Relaxed surfaces of AlCo3Mn2 (P-3m1)

Miller indices refer to the conventional cell with roughly a = 4.0 Å, c = 4.9 Å. A slab's termination, or an adsorbate's site, needn't be the most stable one. Unless it was free, the lattice is the bulk crystal's, which may come from another functional.

A (10-12) slab (6 Al, 18 Co and 12 Mn atoms, net moment 57.9 μB), relaxed in r2SCAN:
36
Lattice="4.0059 0 0 0 8.5002 0 0 0 24.3595" pbc="T T F"
Co 2.003 1.465 7.083
Co 2.003 4.224 7.114
Co 2.003 7.099 7.095
Mn 0 0.062 7.231
Al 0 2.838 7.238
Mn 0 5.638 7.195
Mn 2.003 2.831 9.138
Co 0 7.087 9.137
Al 2.003 0.015 9.166
Co 0 1.445 9.216
Co 0 4.25 9.185
Mn 2.003 5.69 9.157
Co 2.003 4.235 11.137
Co 2.003 1.43 11.17
Mn 0 2.861 11.216
Al 0 5.678 11.18
Co 2.003 7.113 11.2
Mn 0 8.492 11.168
Mn 2.003 5.654 13.143
Mn 2.003 0.023 13.192
Co 0 1.402 13.159
Al 2.003 2.836 13.179
Co 0 4.28 13.222
Co 0 7.085 13.19
Co 2.003 7.07 15.143
Al 0 0 15.193
Co 2.003 1.428 15.223
Mn 0 2.825 15.202
Co 2.003 4.265 15.175
Mn 0 5.684 15.221
Al 2.003 5.677 17.121
Mn 2.003 8.453 17.129
Mn 2.003 2.877 17.165
Co 0 4.291 17.245
Co 0 1.416 17.265
Co 0 7.05 17.277

A (11-20) slab (6 Al, 18 Co and 12 Mn atoms, net moment 58.3 μB), relaxed in r2SCAN:
36
Lattice="4.9104 0 0 0 6.9384 0 0 0 24.2947" pbc="T T F"
Co 0.841 2.29 7.05
Co 4.07 4.649 7.05
Co 2.455 0 7.081
Al 0 0 7.208
Mn 3.306 2.306 7.181
Mn 1.604 4.632 7.181
Mn 1.613 1.16 9.116
Co 4.06 1.164 9.15
Al 0 3.469 9.132
Co 2.455 3.469 9.14
Co 0.851 5.775 9.15
Mn 3.297 5.778 9.116
Co 2.455 0 11.135
Co 0.853 2.311 11.138
Co 4.057 4.628 11.138
Al 0 0 11.155
Mn 3.295 2.315 11.156
Mn 1.616 4.624 11.156
Mn 1.616 1.154 13.139
Al 0 3.469 13.14
Mn 3.295 5.784 13.139
Co 4.057 1.159 13.156
Co 2.455 3.469 13.16
Co 0.853 5.78 13.156
Co 0.851 2.306 15.145
Co 4.06 4.633 15.145
Al 0 0 15.162
Co 2.455 0 15.154
Mn 3.297 2.309 15.179
Mn 1.613 4.629 15.179
Mn 1.604 1.163 17.114
Al 0 3.469 17.086
Mn 3.306 5.776 17.114
Co 4.07 1.18 17.245
Co 2.455 3.469 17.214
Co 0.841 5.759 17.245

A (01-11) slab (4 Al, 12 Co and 8 Mn atoms, net moment 39.5 μB), relaxed in r2SCAN with the first 12 atoms held:
24
Lattice="4.0059 0 0 -2.0029 6.0123 0 0 0 24.2335" pbc="T T F"
Co 0 1.971 10.015
Co 2.003 4.034 9.973
Co 0 6.009 9.994
Mn 2.003 2.022 11.395
Al 0 4.004 11.411
Mn 2.003 5.985 11.427
Co 2.003 0.024 12.807
Co 0 1.998 12.828
Co 2.003 3.973 12.849
Mn 0 4.024 14.229
Al 2.003 6.005 14.244
Mn 2.003 1.975 14.26
Co 0 2.014 6.986
Co 2.003 4.157 7.049
Co 0 5.833 7.038
Mn 0 0.033 8.569
Al 2.003 2.002 8.58
Mn 0 3.969 8.586
Co 0 2.015 15.672
Co 2.003 3.998 15.705
Co 0 5.977 15.727
Al 2.003 1.993 16.995
Mn 0 0.023 17.108
Mn 0 3.96 17.125

A (0001) slab (3 Al, 9 Co and 6 Mn atoms, net moment 28.8 μB), relaxed in r2SCAN with the first 6 atoms held:
18
Lattice="4.0059 0 0 -2.0029 3.4692 0 0 0 28.1567" pbc="T T F"
Al 0 0 12.05
Co 2.003 1.156 12.905
Mn 0 2.313 13.66
Co 0 0 14.506
Mn 2.003 1.156 15.351
Co 0 2.313 16.106
Al 0 0 7.216
Co 2.003 1.156 7.861
Mn 0 2.313 8.755
Co 0 0 9.585
Mn 2.003 1.156 10.423
Co 0 2.313 11.181
Al 0 0 16.972
Co 2.003 1.156 17.796
Mn 0 2.313 18.57
Co 0 0 19.568
Mn 2.003 1.156 20.194
Co 0 2.313 20.921

A (10-13) slab (14 Al, 42 Co and 28 Mn atoms, net moment 141.8 μB), relaxed in r2SCAN:
84
Lattice="4.0059 0 0 0 23.0156 0 0 0 24.6422" pbc="T T F"
Al 0 0.039 7.235
Co 2.003 1.407 7.337
Co 0 12.878 7.491
Mn 2.003 14.391 7.548
Mn 0 2.755 7.665
Co 2.003 4.211 7.814
Co 0 15.799 7.794
Mn 0 5.628 8.194
Mn 2.003 17.194 8.199
Co 2.003 7.034 8.308
Co 0 18.581 8.316
Al 0 8.368 8.677
Al 2.003 19.893 8.693
Co 2.003 9.756 8.792
Co 0 21.227 8.819
Co 2.003 12.511 9.12
Mn 2.003 22.676 9.108
Mn 0 11.078 9.178
Co 0 1.045 9.382
Mn 2.003 2.464 9.61
Mn 0 13.997 9.569
Co 0 3.839 9.818
Co 2.003 15.371 9.783
Al 2.003 5.24 10.1
Al 0 16.771 10.096
Co 0 6.643 10.386
Co 2.003 18.167 10.401
Mn 2.003 8.014 10.561
Mn 0 19.536 10.599
Co 0 9.391 10.856
Co 2.003 20.946 10.863
Mn 2.003 10.819 11.08
Mn 0 22.325 11.127
Co 2.003 0.687 11.321
Co 0 12.204 11.278
Al 2.003 13.599 11.517
Al 0 2.098 11.59
Co 0 15.007 11.824
Co 2.003 3.511 11.867
Mn 0 4.879 12.04
Mn 2.003 16.373 12.036
Co 2.003 6.28 12.321
Co 0 17.788 12.321
Mn 0 7.682 12.602
Mn 2.003 19.204 12.606
Co 2.003 9.05 12.775
Co 0 20.569 12.818
Al 0 10.463 13.053
Al 2.003 21.977 13.125
Co 2.003 11.874 13.321
Co 0 0.357 13.364
Mn 0 13.251 13.516
Mn 2.003 1.742 13.563
Co 0 3.17 13.786
Co 2.003 14.631 13.779
Mn 0 16.04 14.043
Mn 2.003 4.547 14.081
Co 2.003 17.409 14.241
Co 0 5.917 14.256
Al 2.003 7.321 14.543
Al 0 18.805 14.546
Co 0 8.722 14.824
Co 2.003 20.205 14.859
Mn 2.003 10.097 15.032
Mn 0 21.58 15.073
Co 0 11.516 15.26
Co 2.003 0.05 15.522
Mn 0 1.483 15.465
Mn 2.003 12.9 15.534
Co 2.003 2.805 15.85
Co 0 14.349 15.823
Al 2.003 15.684 15.95
Al 0 4.192 15.965
Co 2.003 5.527 16.334
Co 0 16.995 16.326
Mn 0 6.933 16.448
Mn 2.003 18.383 16.443
Co 2.003 8.35 16.829
Co 0 19.777 16.849
Mn 0 9.806 16.977
Mn 2.003 21.186 17.094
Co 0 22.699 17.151
Co 2.003 11.154 17.306
Al 0 12.522 17.408

A (01-12) slab (6 Al, 18 Co and 12 Mn atoms, net moment 62.1 μB), relaxed in r2SCAN:
36
Lattice="4.0059 0 0 0 8.5002 0 0 0 25.5919" pbc="T T F"
Mn 2.003 1.72 6.958
Co 0 5.264 7.07
Co 2.003 4.114 7.703
Al 0 0 7.809
Co 0 2.536 8.181
Mn 2.003 6.546 8.311
Co 2.003 0.438 9.036
Mn 0 4.698 9.292
Co 0 7.064 9.719
Al 2.003 2.794 9.8
Mn 0 0.959 10.4
Co 2.003 5.198 10.433
Mn 2.003 7.535 11.107
Co 0 3.264 11.17
Co 2.003 1.41 11.77
Al 0 5.676 11.829
Mn 2.003 3.792 12.448
Co 0 8.043 12.416
Mn 0 1.867 13.144
Co 2.003 6.115 13.175
Co 0 4.248 13.822
Al 2.003 8.483 13.763
Co 2.003 2.394 14.422
Mn 0 6.623 14.485
Co 0 0.46 15.158
Mn 2.003 4.7 15.192
Al 0 2.865 15.792
Co 2.003 7.095 15.873
Mn 2.003 0.96 16.3
Co 0 5.221 16.556
Mn 0 7.613 17.28
Co 2.003 3.122 17.411
Al 2.003 5.659 17.783
Co 0 1.545 17.889
Co 2.003 0.394 18.522
Mn 0 3.938 18.634
